Relaxed structures: Cmcm ScGe(111) on Fm-3m Cu(100)

2 cells of ScGe(111) on 9 of Cu(100), with [1-10] along [01-3]; the film is strained by +4.4% and −4.2% in the plane and +0.1% along its normal. The learned potential PET-MAD placed the film on the substrate, for up to three pairs of terminations. DFT then relaxed up to 6 Å on each side of the interface, with the rest of the substrate held and the rest of the film rigid, and the same atoms of each slab alone.

The interface (63 Cu, 20 Ge and 20 Sc atoms), relaxed in r2SCAN+rVV10:
103
Lattice="2.5239 5.0479 0 -10.0957 2.5239 0 0 0 38.4" pbc="T T F"
Cu -7.572 2.523 7.233
Cu -5.048 2.523 7.233
Cu -2.524 2.523 7.233
Cu 0 2.523 7.233
Cu -7.572 5.047 7.233
Cu -5.048 5.047 7.233
Cu -2.524 5.047 7.233
Cu 0 5.047 7.233
Cu 2.524 5.047 7.233
Cu -3.787 1.261 8.951
Cu -1.263 1.261 8.951
Cu -8.834 3.784 8.951
Cu -6.31 3.784 8.951
Cu -3.787 3.784 8.951
Cu -1.263 3.784 8.951
Cu 1.261 3.784 8.951
Cu -6.31 6.308 8.951
Cu -3.787 6.308 8.951
Cu 0.001 0.001 10.729
Cu -7.571 2.525 10.729
Cu -5.047 2.525 10.729
Cu -2.523 2.525 10.729
Cu 0.001 2.525 10.729
Cu -7.571 5.049 10.729
Cu -5.047 5.049 10.729
Cu -2.523 5.049 10.729
Cu 0.001 5.049 10.729
Cu -3.786 1.262 12.482
Cu -1.262 1.262 12.482
Cu -8.834 3.786 12.482
Cu -6.31 3.786 12.482
Cu -3.786 3.786 12.482
Cu -1.262 3.786 12.482
Cu 1.262 3.786 12.482
Cu -6.31 6.31 12.482
Cu -3.786 6.31 12.482
Cu -2.552 2.542 14.248
Cu 0.008 2.514 14.239
Cu -0.02 5.033 14.233
Cu -7.545 7.546 14.247
Cu -7.551 2.514 14.288
Cu -5.068 2.547 14.286
Cu -7.537 5.032 14.288
Cu -5.047 5.061 14.296
Cu -2.556 5.074 14.268
Cu -1.28 1.229 15.934
Cu -3.8 1.265 16.001
Cu -8.819 3.757 16.021
Cu -1.305 3.78 15.994
Cu 1.269 3.78 15.991
Cu -6.284 3.808 16.136
Cu -3.788 3.829 16.097
Cu -6.278 6.322 16.131
Cu -3.798 6.33 16.155
Cu -0.061 2.464 17.649
Cu 0.007 4.979 17.694
Cu -4.915 2.547 17.845
Cu -2.478 2.454 17.822
Cu -7.658 5.173 17.801
Cu -0.037 0.031 17.875
Cu -7.573 2.579 17.929
Cu -2.539 5 17.876
Cu -5.06 5.086 18.113
Ge -1.132 5.81 19.69
Ge -1.121 1.262 19.844
Ge -7.574 4.133 19.869
Sc 0.525 3.492 19.956
Sc -6.043 1.826 20.11
Sc -2.826 3.456 20.393
Sc -6.674 7.01 20.481
Ge -5.201 4.697 20.621
Ge 1.189 4.134 22.444
Ge -5.139 2.844 22.469
Sc -1.03 5.661 22.48
Sc -7.396 4.36 22.562
Sc -0.558 1.986 23.05
Sc -4.352 5.771 23.128
Ge -2.756 3.53 23.209
Ge -6.584 7.317 23.26
Ge -2.829 1.566 25.03
Ge -6.615 5.352 25.03
Sc -5.056 3.116 25.165
Sc 1.254 4.378 25.165
Sc -8.381 3.287 25.781
Sc -2.071 4.549 25.781
Ge -0.517 2.314 25.915
Ge -4.303 6.1 25.915
Ge -0.587 0.351 27.676
Ge -4.373 4.137 27.676
Sc -2.801 1.907 27.822
Sc -6.587 5.693 27.822
Sc -6.118 2.054 28.422
Sc 0.191 3.316 28.422
Ge -8.354 3.575 28.504
Ge -2.044 4.837 28.504
Sc -0.582 0.658 30.42
Sc -4.367 4.444 30.42
Ge -2.051 2.982 30.494
Ge -5.837 6.768 30.494
Sc -7.611 4.541 30.926
Sc -1.302 5.803 30.926
Ge -6.029 2.248 31.259
Ge 0.281 3.51 31.259

The strained slab of Cmcm ScGe(111) alone (20 Ge and 20 Sc atoms), relaxed in r2SCAN+rVV10:
40
Lattice="2.5239 5.0479 0 -10.0957 2.5239 0 0 0 25.6" pbc="T T F"
Ge -7.466 4.181 6.995
Ge -1.156 5.442 6.995
Sc -5.889 1.888 7.343
Sc 0.421 3.15 7.343
Ge -1.344 0.91 7.718
Ge -5.13 4.696 7.718
Sc -2.813 3.246 7.87
Sc -6.599 7.032 7.87
Ge -5.147 2.809 9.776
Ge 1.163 4.071 9.776
Sc -7.372 4.329 9.832
Sc -1.062 5.591 9.832
Sc -0.596 1.97 10.432
Sc -4.382 5.756 10.432
Ge -2.813 3.515 10.602
Ge -6.599 7.301 10.602
Ge -2.866 1.564 12.361
Ge -6.652 5.35 12.361
Sc -5.092 3.115 12.495
Sc 1.217 4.377 12.495
Sc -8.418 3.286 13.111
Sc -2.108 4.548 13.111
Ge -0.553 2.312 13.245
Ge -4.339 6.098 13.245
Ge -0.624 0.349 15.006
Ge -4.41 4.135 15.006
Sc -2.837 1.905 15.152
Sc -6.623 5.691 15.152
Sc -6.155 2.053 15.752
Sc 0.155 3.315 15.752
Ge -8.39 3.574 15.834
Ge -2.081 4.836 15.834
Sc -0.618 0.657 17.75
Ge -2.088 2.98 17.824
Sc -4.404 4.442 17.75
Ge -5.874 6.766 17.824
Sc -7.648 4.54 18.257
Sc -1.339 5.802 18.257
Ge -6.066 2.247 18.589
Ge 0.244 3.509 18.589
